Relaxed structures: P-62m TaN(11-20) on P42/nmc HgI2(001)

3 cells of TaN(11-20) on 4 of HgI2(001), with [1-100] along [100]; the film is strained by +1.0% and −2.1% in the plane and +0.8% along its normal. The learned potential PET-MAD placed the film on the substrate, for up to three pairs of terminations. DFT then relaxed up to 6 Å on each side of the interface, with the rest of the substrate held and the rest of the film rigid, and the same atoms of each slab alone.

The interface (16 Hg, 32 I, 45 N and 45 Ta atoms), relaxed in r2SCAN+rVV10:
138
Lattice="8.8052 0 0 0 8.8052 0 0 0 50.4" pbc="T T F"
I 2.215 -0.001 6.91
I 6.618 -0.001 6.91
I 2.215 4.402 6.91
I 6.618 4.402 6.91
Hg 0.015 4.395 8.681
Hg 4.417 4.395 8.681
Hg 0.015 8.798 8.681
Hg 4.417 8.798 8.681
I 0.012 2.2 10.446
I 4.414 2.2 10.446
I 0.012 6.602 10.446
I 4.414 6.602 10.446
I 2.201 0 13.093
I 6.604 0 13.093
I 2.201 4.403 13.093
I 6.604 4.403 13.093
Hg 2.201 2.201 14.863
Hg 6.604 2.201 14.863
Hg 2.201 6.604 14.863
Hg 6.604 6.604 14.863
I 0 2.201 16.633
I 4.403 2.201 16.633
I 0 6.604 16.633
I 4.403 6.604 16.633
I 2.201 0 19.379
I 6.604 0 19.379
I 2.201 4.403 19.379
I 6.604 4.403 19.379
Hg 0 0 21.149
Hg 4.403 0 21.149
Hg 0 4.403 21.149
Hg 4.403 4.403 21.149
I 0 2.201 22.919
I 4.403 2.201 22.919
I 0 6.604 22.919
I 4.403 6.604 22.919
I 2.209 0.001 25.493
I 6.616 0.001 25.493
I 2.169 4.382 25.533
I 6.585 4.373 25.53
Hg 6.72 6.544 27.246
Hg 2.142 2.115 27.289
Hg 6.589 2.107 27.298
Hg 2.28 6.554 27.258
I 4.368 2.336 29.035
I 8.777 2.375 29.043
I 0.067 6.81 29.003
I 4.479 6.76 28.996
N 1.705 0.378 31.961
N 7.094 0.374 31.962
N 1.708 3.318 31.967
N 7.09 3.313 31.969
N 1.712 6.249 31.973
N 7.088 6.244 31.973
N 4.399 0.374 32.374
N 4.399 3.319 32.39
N 4.399 6.244 32.402
Ta 2.885 1.846 32.816
Ta 5.912 1.841 32.817
Ta 2.887 4.782 32.829
Ta 5.91 4.777 32.829
Ta 2.886 7.719 32.823
Ta 5.913 7.714 32.822
Ta 8.802 0.378 32.884
Ta 8.802 3.312 32.887
Ta 8.802 6.248 32.889
N 2.667 0.382 34.487
N 6.13 0.374 34.487
N 2.667 3.316 34.489
N 6.13 3.308 34.49
N 6.13 6.244 34.492
N 2.667 6.252 34.492
N 8.801 0.378 34.945
N 8.801 3.312 34.946
N 8.801 6.248 34.946
Ta 4.398 0.378 35.504
Ta 7.325 1.839 35.497
Ta 1.472 1.851 35.496
Ta 4.398 3.31 35.506
Ta 1.471 4.786 35.498
Ta 7.326 4.774 35.498
Ta 4.398 6.248 35.508
Ta 1.471 7.721 35.497
Ta 7.325 7.709 35.497
N 1.711 0.393 37.073
N 7.086 0.362 37.074
N 1.711 3.328 37.073
N 7.086 3.297 37.074
N 7.086 6.232 37.074
N 1.711 6.263 37.073
N 4.399 0.377 37.556
N 4.399 3.312 37.556
N 4.399 6.247 37.556
Ta 8.8 0.378 38.136
Ta 2.925 1.846 38.113
Ta 5.871 1.846 38.113
Ta 8.8 3.313 38.136
Ta 2.925 4.781 38.113
Ta 5.871 4.781 38.113
Ta 8.8 6.248 38.136
Ta 2.925 7.716 38.113
Ta 5.871 7.716 38.113
N 2.734 0.375 39.729
N 6.066 0.375 39.735
N 2.734 3.31 39.729
N 6.066 3.31 39.735
N 2.734 6.245 39.729
N 6.066 6.245 39.735
N 8.8 0.376 40.13
N 8.8 3.311 40.13
N 8.8 6.246 40.13
Ta 1.462 1.845 40.688
Ta 7.336 1.844 40.693
Ta 1.462 4.78 40.688
Ta 7.336 4.779 40.693
Ta 1.462 7.715 40.688
Ta 7.336 7.714 40.693
Ta 4.395 0.372 40.876
Ta 4.395 3.307 40.876
Ta 4.395 6.242 40.876
N 1.563 0.375 42.279
N 7.256 0.374 42.299
N 1.563 3.31 42.279
N 7.256 3.309 42.299
N 1.563 6.245 42.279
N 7.256 6.245 42.299
N 4.428 0.378 43.243
Ta 2.921 1.844 43.153
Ta 5.915 1.843 43.182
N 4.428 3.313 43.243
Ta 2.921 4.779 43.153
Ta 5.915 4.778 43.182
N 4.428 6.248 43.243
Ta 2.921 7.714 43.153
Ta 5.915 7.713 43.182
Ta 0.019 0.373 43.525
Ta 0.019 3.308 43.525
Ta 0.019 6.243 43.525

The strained slab of P-62m TaN(11-20) alone (45 N and 45 Ta atoms), relaxed in r2SCAN+rVV10:
90
Lattice="8.8052 0 0 0 8.8052 0 0 0 25.6" pbc="T T F"
N 1.698 0.379 7.041
N 7.099 0.375 7.041
N 1.698 3.314 7.041
N 7.099 3.31 7.041
N 1.698 6.25 7.041
N 7.099 6.245 7.041
N 4.399 0.377 7.43
N 4.399 3.312 7.43
N 4.399 6.247 7.43
Ta 2.887 1.847 7.887
Ta 5.91 1.842 7.887
Ta 2.887 4.782 7.887
Ta 5.91 4.777 7.887
Ta 2.887 7.717 7.887
Ta 5.91 7.712 7.887
Ta 8.801 0.377 7.964
Ta 8.801 3.312 7.964
Ta 8.801 6.247 7.964
N 2.672 0.381 9.557
N 6.126 0.373 9.557
N 2.672 3.316 9.557
N 6.126 3.308 9.557
N 6.126 6.243 9.557
N 2.672 6.252 9.557
N 8.801 0.377 10.022
N 8.801 3.312 10.022
N 8.801 6.247 10.023
Ta 4.399 0.377 10.581
Ta 7.323 1.839 10.57
Ta 1.474 1.851 10.57
Ta 4.399 3.312 10.581
Ta 1.474 4.786 10.57
Ta 7.323 4.774 10.57
Ta 4.399 6.247 10.581
Ta 1.474 7.721 10.57
Ta 7.323 7.709 10.57
N 1.711 0.393 12.147
N 7.086 0.362 12.147
N 1.711 3.328 12.147
N 7.086 3.297 12.147
N 7.086 6.232 12.147
N 1.711 6.263 12.147
N 4.399 0.376 12.63
N 4.399 3.312 12.63
N 4.399 6.247 12.63
Ta 8.8 0.378 13.209
Ta 2.925 1.846 13.187
Ta 5.871 1.845 13.186
Ta 8.8 3.313 13.209
Ta 2.925 4.781 13.187
Ta 5.871 4.78 13.186
Ta 8.8 6.248 13.209
Ta 2.925 7.716 13.187
Ta 5.871 7.715 13.186
N 2.734 0.375 14.803
N 6.066 0.375 14.808
N 2.734 3.31 14.803
N 6.066 3.31 14.808
N 2.734 6.245 14.803
N 6.066 6.245 14.808
N 8.8 0.376 15.204
N 8.8 3.311 15.204
N 8.8 6.246 15.204
Ta 1.462 1.845 15.761
Ta 7.336 1.843 15.767
Ta 1.462 4.78 15.761
Ta 7.336 4.778 15.767
Ta 1.462 7.715 15.761
Ta 7.336 7.713 15.767
Ta 4.395 0.372 15.949
Ta 4.395 3.307 15.949
Ta 4.395 6.242 15.949
N 1.563 0.375 17.352
N 7.256 0.374 17.373
N 1.563 3.31 17.352
N 7.256 3.309 17.373
N 1.563 6.245 17.352
N 7.256 6.244 17.373
Ta 2.921 1.843 18.227
Ta 2.921 4.778 18.227
Ta 2.921 7.713 18.227
N 4.428 0.377 18.316
Ta 5.915 1.843 18.256
N 4.428 3.312 18.316
Ta 5.915 4.778 18.256
N 4.428 6.247 18.316
Ta 5.915 7.713 18.256
Ta 0.02 0.373 18.599
Ta 0.02 3.308 18.599
Ta 0.02 6.243 18.599
